Relaxed surfaces of InScTe3 (C2/m)

Miller indices refer to the conventional cell with roughly a = 18.6 Å, b = 4.3 Å, c = 8.9 Å, beta = 103.0°. A slab's termination, or an adsorbate's site, needn't be the most stable one. Unless it was free, the lattice is the bulk crystal's, which may come from another functional.

A (20-1) slab (4 In, 4 Sc and 12 Te atoms), relaxed in r2SCAN with the first 8 atoms held:
20
Lattice="4.3659 0 0 2.183 11.1873 0 0 0 26.7658" pbc="T T F"
Te 2.183 1.325 11.482
Te 4.366 4.937 11.602
Te 2.183 9.126 11.701
In 2.183 6.448 12.41
In 2.183 1.191 14.356
Te 4.366 9.7 15.065
Te 4.366 2.702 15.164
Te 2.183 6.314 15.284
Te 4.367 7.754 7.94
Te 2.184 3.459 8.105
Te 2.182 11.175 8.314
In 2.184 6.142 8.589
Sc 4.366 2.384 9.81
Sc 4.365 10.021 9.924
Sc 2.183 8.805 16.841
Sc 4.366 5.254 16.956
In 2.182 1.497 18.176
Te 4.367 7.651 18.452
Te 2.182 4.18 18.661
Te 2.182 11.072 18.826
